Relaxed structures: Fm-3m Al(111) on Pm-3m NdB6(111)

13 cells of Al(111) on 3 of NdB6(111), with [13-4] along [1-21]; the film is strained by −0.4% and −0.4% in the plane and +0.4% along its normal. The learned potential PET-MAD placed the film on the substrate, for up to three pairs of terminations. DFT then relaxed up to 6 Å on each side of the interface, with the rest of the substrate held and the rest of the film rigid, and the same atoms of each slab alone.

The interface (Al78B90Nd15), relaxed in r2SCAN+rVV10:
183
Lattice="0 10.1023 0 -8.7488 -5.0511 0 0 0 38.4" pbc="T T F"
B -5.83 -0.928 7.206
B -6.637 0.463 7.209
B -5.026 0.465 7.204
B -0.804 0.463 7.209
B -8.746 4.123 7.206
B -2.914 4.123 7.206
B -7.942 5.516 7.204
B -3.721 5.514 7.209
B -2.11 5.516 7.204
Nd -2.923 -1.685 7.619
Nd -5.84 3.367 7.619
Nd -0.007 3.367 7.619
B -6.69 -3.861 7.949
B -5.832 -2.379 7.944
B -7.89 1.189 7.95
B -3.774 1.19 7.949
B -2.057 1.189 7.95
B -2.916 2.672 7.944
B -4.973 6.24 7.95
B -0.858 6.241 7.949
B 0 7.724 7.944
B -6.699 -2.865 9.427
B -4.969 -2.866 9.429
B -2.917 0.687 9.431
B -7.885 2.185 9.429
B -3.783 2.186 9.427
B -2.053 2.185 9.429
B -5.833 5.738 9.431
B -0.001 5.738 9.431
B -0.867 7.237 9.427
Nd -5.83 -0.005 9.983
Nd -8.746 5.047 9.983
Nd -2.914 5.046 9.983
B -7.873 -2.188 10.407
B -3.795 -2.188 10.409
B -2.919 -0.668 10.409
B -6.712 2.863 10.409
B -4.957 2.863 10.407
B -0.879 2.863 10.409
B -5.835 4.383 10.409
B -0.003 4.383 10.409
B -2.041 7.914 10.407
B -7.877 -1.18 11.85
B -2.044 -1.179 11.85
B -4.96 3.872 11.85
B -3.79 -1.179 11.85
B -5.832 2.361 11.85
B 0.001 2.361 11.85
B -6.706 3.872 11.85
B -0.874 3.873 11.85
B -2.916 7.412 11.85
Nd -5.833 -3.367 12.369
Nd -2.916 1.684 12.369
Nd 0 6.735 12.369
B -6.714 -0.497 12.807
B -4.957 -0.496 12.815
B -5.836 1.022 12.819
B -0.006 1.012 12.818
B -7.883 4.538 12.806
B -3.788 4.542 12.816
B -2.033 4.546 12.819
B -2.906 6.064 12.807
B -0.883 9.59 12.819
B -5.847 -1.011 14.23
B -6.724 0.508 14.245
B -8.744 4.026 14.245
B -7.866 5.545 14.229
B -3.783 5.569 14.231
B -2.029 5.572 14.244
B -4.964 0.511 14.256
B -0.876 0.498 14.257
B -2.907 4.045 14.255
Nd -8.743 -1.683 14.911
Nd -2.924 -1.686 14.91
Nd -5.836 3.374 14.901
B -5.854 -2.359 15.18
B -7.882 1.169 15.238
B -3.805 1.181 15.237
B -2.038 1.166 15.237
B -8.729 2.699 15.241
B -2.905 2.704 15.236
B -6.691 6.204 15.18
B -0.88 6.243 15.241
B -4.947 6.253 15.176
B -6.726 -2.886 16.622
B -4.966 -2.834 16.624
B -5.796 5.715 16.621
B -2.93 0.649 16.659
B -7.843 2.19 16.702
B -3.807 2.212 16.654
B -2.014 2.193 16.656
B -0.014 5.706 16.701
B -0.885 7.271 16.701
Nd -5.98 -0.076 16.958
Nd -8.601 4.959 16.966
Nd -2.907 5.216 16.956
B -7.888 -2.259 17.637
B -3.842 -2.152 17.644
B -8.732 -0.718 17.708
B -3.002 -0.652 17.724
B -0.854 2.799 17.71
B -6.66 2.889 17.711
B -4.903 2.912 17.716
B -5.758 4.404 17.651
B -2.09 7.936 17.71
Al -2.914 1.679 18.849
Al -6.778 -2.112 19.629
Al -1.743 -0.784 19.583
Al -4.495 -0.523 19.573
Al -0.223 1.428 19.556
Al -5.639 1.901 19.585
Al -1.354 3.93 19.582
Al -4.034 4.146 19.572
Al -6.46 5.28 19.636
Al -1.559 6.636 19.643
Al -4.275 6.909 19.628
Al -7.874 0.385 19.651
Al -8.061 3.077 19.66
Al -8.515 -2.556 21.928
Al -3.747 -1.478 21.912
Al -6.489 -0.678 21.934
Al -1.749 0.562 21.935
Al -4.438 1.211 21.928
Al -2.527 3.215 21.916
Al -5.207 3.958 21.929
Al -7.837 4.769 21.941
Al -3.143 5.934 21.927
Al -7.148 1.99 21.99
Al -0.504 5.158 21.98
Al -5.823 6.704 21.98
Al -1.074 7.926 21.988
Al -7.378 -3.796 24.265
Al -5.359 -1.853 24.265
Al -8.051 -1.076 24.265
Al -3.34 0.09 24.265
Al -6.032 0.867 24.265
Al -8.724 1.644 24.265
Al -1.321 2.032 24.265
Al -4.013 2.81 24.265
Al -6.705 3.587 24.265
Al -1.994 4.752 24.265
Al -4.686 5.529 24.265
Al -2.667 7.472 24.265
Al -0.648 9.415 24.265
Al -6.929 -2.242 26.572
Al -2.218 -1.076 26.572
Al -4.91 -0.299 26.572
Al -7.602 0.478 26.572
Al -0.199 0.867 26.572
Al -2.891 1.644 26.572
Al -5.583 2.421 26.572
Al -8.275 3.198 26.572
Al -0.872 3.587 26.572
Al -3.564 4.364 26.572
Al -6.256 5.141 26.572
Al -1.545 6.306 26.572
Al -4.237 7.084 26.572
Al -8.498 -2.633 28.875
Al -3.787 -1.467 28.875
Al -6.479 -0.69 28.875
Al -1.768 0.475 28.875
Al -4.46 1.252 28.875
Al -7.152 2.03 28.875
Al -2.441 3.195 28.875
Al -5.133 3.972 28.875
Al -7.825 4.749 28.875
Al -0.422 5.138 28.875
Al -3.114 5.915 28.875
Al -5.806 6.692 28.875
Al -1.095 7.858 28.875
Al -7.382 -3.8 31.198
Al -5.363 -1.857 31.198
Al -8.055 -1.08 31.198
Al -3.344 0.086 31.198
Al -6.036 0.863 31.198
Al -8.728 1.64 31.198
Al -1.325 2.029 31.198
Al -4.017 2.806 31.198
Al -6.709 3.583 31.198
Al -1.998 4.748 31.198
Al -4.69 5.526 31.198
Al -2.671 7.468 31.198
Al -0.652 9.411 31.198

The strained slab of Fm-3m Al(111) alone (Al78), relaxed in r2SCAN+rVV10:
78
Lattice="0 10.1023 0 -8.7488 -5.0511 0 0 0 25.6" pbc="T T F"
Al -6.966 -2.195 7.042
Al -2.256 -1.03 7.042
Al -4.948 -0.252 7.042
Al -7.639 0.525 7.042
Al -0.237 0.913 7.042
Al -2.929 1.69 7.042
Al -5.621 2.467 7.042
Al -8.312 3.244 7.042
Al -0.91 3.633 7.042
Al -3.602 4.41 7.042
Al -6.293 5.187 7.042
Al -1.583 6.353 7.042
Al -4.275 7.13 7.042
Al -5.833 -3.367 9.371
Al -8.525 -2.59 9.371
Al -3.814 -1.425 9.371
Al -6.506 -0.647 9.371
Al -1.795 0.518 9.371
Al -4.487 1.295 9.371
Al -7.179 2.072 9.371
Al -2.468 3.238 9.371
Al -5.16 4.015 9.371
Al -7.852 4.792 9.371
Al -0.45 5.181 9.371
Al -3.141 5.958 9.371
Al -1.122 7.901 9.371
Al -7.404 -3.749 11.647
Al -5.386 -1.806 11.647
Al -8.077 -1.029 11.647
Al -3.366 0.136 11.647
Al -6.059 0.913 11.647
Al -1.348 2.079 11.647
Al -4.04 2.856 11.647
Al -6.731 3.633 11.647
Al -2.021 4.799 11.647
Al -4.713 5.576 11.647
Al -0.002 6.742 11.647
Al -2.693 7.519 11.647
Al -0.675 9.462 11.647
Al -6.956 -2.195 13.954
Al -2.245 -1.029 13.954
Al -4.937 -0.252 13.954
Al -7.629 0.525 13.954
Al -0.226 0.913 13.954
Al -2.918 1.691 13.954
Al -5.61 2.468 13.954
Al -8.302 3.245 13.954
Al -0.899 3.633 13.954
Al -3.591 4.41 13.954
Al -6.283 5.188 13.954
Al -1.572 6.353 13.954
Al -4.264 7.13 13.954
Al -5.833 -3.363 16.256
Al -8.525 -2.586 16.256
Al -3.814 -1.421 16.256
Al -6.506 -0.643 16.256
Al -1.795 0.522 16.256
Al -4.487 1.299 16.256
Al -7.179 2.076 16.256
Al -2.468 3.242 16.256
Al -5.16 4.019 16.256
Al -7.852 4.796 16.256
Al -0.449 5.185 16.256
Al -3.141 5.962 16.256
Al -1.122 7.905 16.256
Al -7.408 -3.753 18.579
Al -5.389 -1.81 18.579
Al -8.081 -1.033 18.579
Al -3.37 0.133 18.579
Al -6.062 0.91 18.579
Al -1.351 2.075 18.579
Al -4.043 2.853 18.579
Al -6.735 3.63 18.579
Al -2.024 4.795 18.579
Al -4.716 5.572 18.579
Al -0.005 6.738 18.579
Al -2.697 7.515 18.579
Al -0.678 9.458 18.579
